Relaxed surfaces of Re2CPt (R-3m)

Miller indices refer to the conventional cell with roughly a = 2.8 Å, c = 43.2 Å. A slab's termination, or an adsorbate's site, needn't be the most stable one. Unless it was free, the lattice is the bulk crystal's, which may come from another functional.

A (0001) slab with Pt2 beyond the crystal's formula (2 C, 4 Pt and 4 Re atoms), relaxed in r2SCAN:
10
Lattice="2.8492 0 0 -1.4246 2.4675 0 0 0 31.1102" pbc="T T F"
Pt 0 0 7.364
Pt 1.425 0.822 9.642
Re 0 1.645 11.741
C 1.425 0.822 13.072
Re 0 1.645 14.508
Re 1.425 0.822 16.602
C 0 1.645 18.039
Re 1.425 0.822 19.369
Pt 0 1.645 21.469
Pt 0 0 23.746

A (0001) slab (2 C, 2 Pt and 4 Re atoms), relaxed in r2SCAN:
8
Lattice="2.8492 0 0 -1.4246 2.4675 0 0 0 26.4064" pbc="T T F"
Pt 0 0 7.233
Re 1.425 0.822 9.383
C 0 0 10.705
Re 1.425 0.822 12.156
Re 0 0 14.251
C 1.425 0.822 15.701
Re 0 0 17.024
Pt 1.425 0.822 19.174
